Relaxed structures: P63/mmc Ru(10-10) on R-3m CdCl2(0001)

8 cells of Ru(10-10) on 7 of CdCl2(0001), with [2-42-3] along [10-10]; the film is strained by +0.6% and −3.6% in the plane and +1.1% along its normal. The learned potential PET-MAD placed the film on the substrate, for up to three pairs of terminations. DFT then relaxed up to 6 Å on each side of the interface, with the rest of the substrate held and the rest of the film rigid, and the same atoms of each slab alone.

The interface (Cd28Cl56Ru80), relaxed in r2SCAN+rVV10:
164
Lattice="0 6.6513 0 -13.4405 -3.3256 0 0 0 46.08" pbc="T T F"
Cl -11.523 -2.219 6.545
Cl -9.603 1.107 6.545
Cl -5.763 1.107 6.545
Cl -1.923 1.107 6.545
Cl -7.683 4.432 6.545
Cl -3.843 4.432 6.545
Cl -0.003 4.432 6.545
Cd -11.522 -0.001 7.989
Cd -7.682 -0.001 7.989
Cd -3.842 -0.001 7.989
Cd -0.002 -0.001 7.989
Cd -9.602 3.325 7.989
Cd -5.762 3.325 7.989
Cd -1.922 3.325 7.989
Cl -9.603 -1.109 9.424
Cl -5.763 -1.109 9.424
Cl -11.523 2.217 9.424
Cl -7.683 2.217 9.424
Cl -3.843 2.217 9.424
Cl -0.003 2.217 9.424
Cl -1.923 5.542 9.424
Cl -11.52 0 12.386
Cl -7.68 0 12.386
Cl -3.84 0 12.386
Cl 0 0 12.386
Cl -9.6 3.326 12.386
Cl -5.76 3.326 12.386
Cl -1.92 3.326 12.386
Cd -9.6 -1.109 13.825
Cd -5.76 -1.109 13.825
Cd -11.52 2.217 13.825
Cd -7.68 2.217 13.825
Cd -3.84 2.217 13.825
Cd 0 2.217 13.825
Cd -1.92 5.543 13.825
Cl -11.52 -2.217 15.265
Cl -9.6 1.109 15.265
Cl -5.76 1.109 15.265
Cl -1.92 1.109 15.265
Cl -7.68 4.434 15.265
Cl -3.84 4.434 15.265
Cl 0 4.434 15.265
Cl -9.6 -1.109 18.178
Cl -5.76 -1.109 18.178
Cl -11.52 2.217 18.178
Cl -7.68 2.217 18.178
Cl -3.84 2.217 18.178
Cl 0 2.217 18.178
Cl -1.92 5.543 18.178
Cd -11.52 -2.217 19.617
Cd -9.6 1.109 19.617
Cd -5.76 1.109 19.617
Cd -1.92 1.109 19.617
Cd -7.68 4.434 19.617
Cd -3.84 4.434 19.617
Cd 0 4.434 19.617
Cl -11.52 0 21.057
Cl -7.68 0 21.057
Cl -3.84 0 21.057
Cl 0 0 21.057
Cl -9.6 3.326 21.057
Cl -5.76 3.326 21.057
Cl -1.92 3.326 21.057
Cl -2.037 1.091 23.812
Cl -0.075 4.329 23.837
Cl -5.827 1.103 23.948
Cl -3.927 4.444 23.889
Cl -11.528 -2.41 24.057
Cl -9.629 1.215 24.176
Cl -7.749 4.423 24.216
Cd -11.515 -0.16 25.103
Cd -0.121 6.601 25.154
Cd -3.918 0.02 25.294
Cd -1.968 3.29 25.252
Cd -5.8 3.352 25.337
Cd -7.774 -0.013 25.379
Cl -2.063 5.492 26.699
Cl -0.237 1.987 26.812
Cl -3.84 2.27 26.751
Cl -12.169 1.723 26.906
Cl -5.684 -1.01 26.995
Cl -9.797 -0.879 27.025
Cl -7.345 2.02 27.035
Cd -10.043 2.857 27.762
Ru -10.22 -0.641 29.483
Ru -5.197 -0.251 29.456
Ru -0.182 0.206 29.527
Ru -11.97 1.443 29.498
Ru -6.861 1.88 29.488
Ru -1.839 2.268 29.515
Ru -3.487 4.352 29.5
Ru -8.472 3.99 29.59
Ru -12.764 -0.843 30.279
Ru -7.7 -0.395 30.288
Ru -2.697 -0.018 30.274
Ru -9.403 1.634 30.293
Ru -4.363 2.053 30.272
Ru -11.095 3.747 30.292
Ru -6.013 4.133 30.29
Ru -1.015 4.564 30.274
Ru -9.395 -1.671 31.794
Ru -11.089 0.403 31.775
Ru -6.031 0.818 31.786
Ru -1.005 1.226 31.796
Ru -12.772 2.481 31.786
Ru -7.708 2.905 31.798
Ru -2.68 3.309 31.789
Ru -4.357 5.39 31.798
Ru -11.911 -1.886 32.585
Ru -6.874 -1.458 32.599
Ru -8.565 0.624 32.585
Ru -3.52 1.026 32.59
Ru -10.243 2.685 32.591
Ru -5.191 3.104 32.595
Ru -0.157 3.516 32.59
Ru -1.84 5.595 32.599
Ru -10.238 -0.637 34.164
Ru -5.196 -0.223 34.164
Ru -0.16 0.198 34.164
Ru -11.923 1.444 34.166
Ru -6.882 1.857 34.161
Ru -1.838 2.275 34.161
Ru -8.558 3.938 34.167
Ru -3.519 4.353 34.164
Ru -12.759 -0.843 34.958
Ru -7.719 -0.427 34.958
Ru -2.679 -0.012 34.958
Ru -9.399 1.651 34.958
Ru -4.359 2.067 34.958
Ru -11.079 3.73 34.958
Ru -6.039 4.146 34.958
Ru -0.999 4.561 34.958
Ru -9.397 -1.677 36.535
Ru -11.077 0.401 36.535
Ru -6.037 0.817 36.535
Ru -0.997 1.233 36.535
Ru -12.757 2.48 36.535
Ru -7.717 2.896 36.535
Ru -2.677 3.311 36.535
Ru -4.357 5.39 36.535
Ru -11.915 -1.886 37.324
Ru -6.875 -1.47 37.324
Ru -8.555 0.608 37.324
Ru -3.515 1.024 37.324
Ru -10.235 2.687 37.324
Ru -5.195 3.102 37.324
Ru -0.155 3.518 37.324
Ru -1.835 5.597 37.324
Ru -10.236 -0.639 38.851
Ru -5.195 -0.223 38.851
Ru -0.155 0.193 38.851
Ru -11.916 1.44 38.851
Ru -6.875 1.856 38.851
Ru -1.835 2.271 38.851
Ru -8.556 3.934 38.851
Ru -3.515 4.35 38.851
Ru -12.758 -0.848 39.556
Ru -7.718 -0.432 39.556
Ru -2.678 -0.016 39.556
Ru -9.398 1.647 39.556
Ru -4.357 2.062 39.556
Ru -11.078 3.725 39.556
Ru -6.038 4.141 39.556
Ru -0.997 4.557 39.556

The strained slab of P63/mmc Ru(10-10) alone (Ru80), relaxed in r2SCAN+rVV10:
80
Lattice="0 6.6513 0 -13.4405 -3.3256 0 0 0 23.04" pbc="T T F"
Ru -10.297 -0.673 6.479
Ru -5.257 -0.258 6.479
Ru -0.217 0.158 6.479
Ru -11.977 1.405 6.479
Ru -6.937 1.821 6.479
Ru -1.897 2.237 6.479
Ru -8.617 3.899 6.478
Ru -3.577 4.315 6.479
Ru -12.817 -0.881 7.221
Ru -7.777 -0.465 7.221
Ru -2.736 -0.049 7.221
Ru -9.457 1.613 7.221
Ru -4.416 2.029 7.221
Ru -11.137 3.692 7.221
Ru -6.096 4.108 7.221
Ru -1.056 4.523 7.221
Ru -9.457 -1.712 8.755
Ru -11.136 0.366 8.755
Ru -6.096 0.782 8.755
Ru -1.056 1.198 8.755
Ru -12.816 2.445 8.755
Ru -7.776 2.861 8.755
Ru -2.736 3.276 8.755
Ru -4.416 5.355 8.755
Ru -11.977 -1.92 9.55
Ru -6.937 -1.504 9.55
Ru -8.617 0.574 9.55
Ru -3.577 0.99 9.55
Ru -10.297 2.653 9.55
Ru -5.257 3.068 9.55
Ru -0.217 3.484 9.55
Ru -1.897 5.563 9.55
Ru -10.297 -0.673 11.117
Ru -5.257 -0.257 11.117
Ru -0.217 0.159 11.117
Ru -11.977 1.406 11.117
Ru -6.937 1.821 11.117
Ru -1.897 2.237 11.117
Ru -8.617 3.9 11.117
Ru -3.577 4.316 11.117
Ru -12.818 -0.88 11.912
Ru -7.778 -0.464 11.912
Ru -2.737 -0.049 11.912
Ru -9.458 1.614 11.912
Ru -4.418 2.03 11.912
Ru -11.138 3.693 11.912
Ru -6.098 4.109 11.912
Ru -1.057 4.524 11.912
Ru -9.456 -1.714 13.489
Ru -11.136 0.364 13.489
Ru -6.096 0.78 13.489
Ru -1.056 1.196 13.489
Ru -12.816 2.443 13.489
Ru -7.776 2.858 13.489
Ru -2.736 3.274 13.489
Ru -4.416 5.353 13.489
Ru -11.974 -1.923 14.278
Ru -6.934 -1.507 14.278
Ru -8.614 0.571 14.278
Ru -3.574 0.987 14.278
Ru -10.294 2.65 14.278
Ru -5.254 3.065 14.278
Ru -0.214 3.481 14.278
Ru -1.894 5.56 14.278
Ru -10.294 -0.676 15.805
Ru -5.254 -0.26 15.805
Ru -0.214 0.156 15.805
Ru -11.975 1.403 15.805
Ru -6.934 1.819 15.805
Ru -1.894 2.234 15.805
Ru -8.614 3.897 15.805
Ru -3.574 4.313 15.805
Ru -12.817 -0.885 16.51
Ru -7.777 -0.469 16.51
Ru -2.736 -0.053 16.51
Ru -9.457 1.609 16.51
Ru -4.416 2.025 16.51
Ru -11.137 3.688 16.51
Ru -6.096 4.104 16.51
Ru -1.056 4.519 16.51
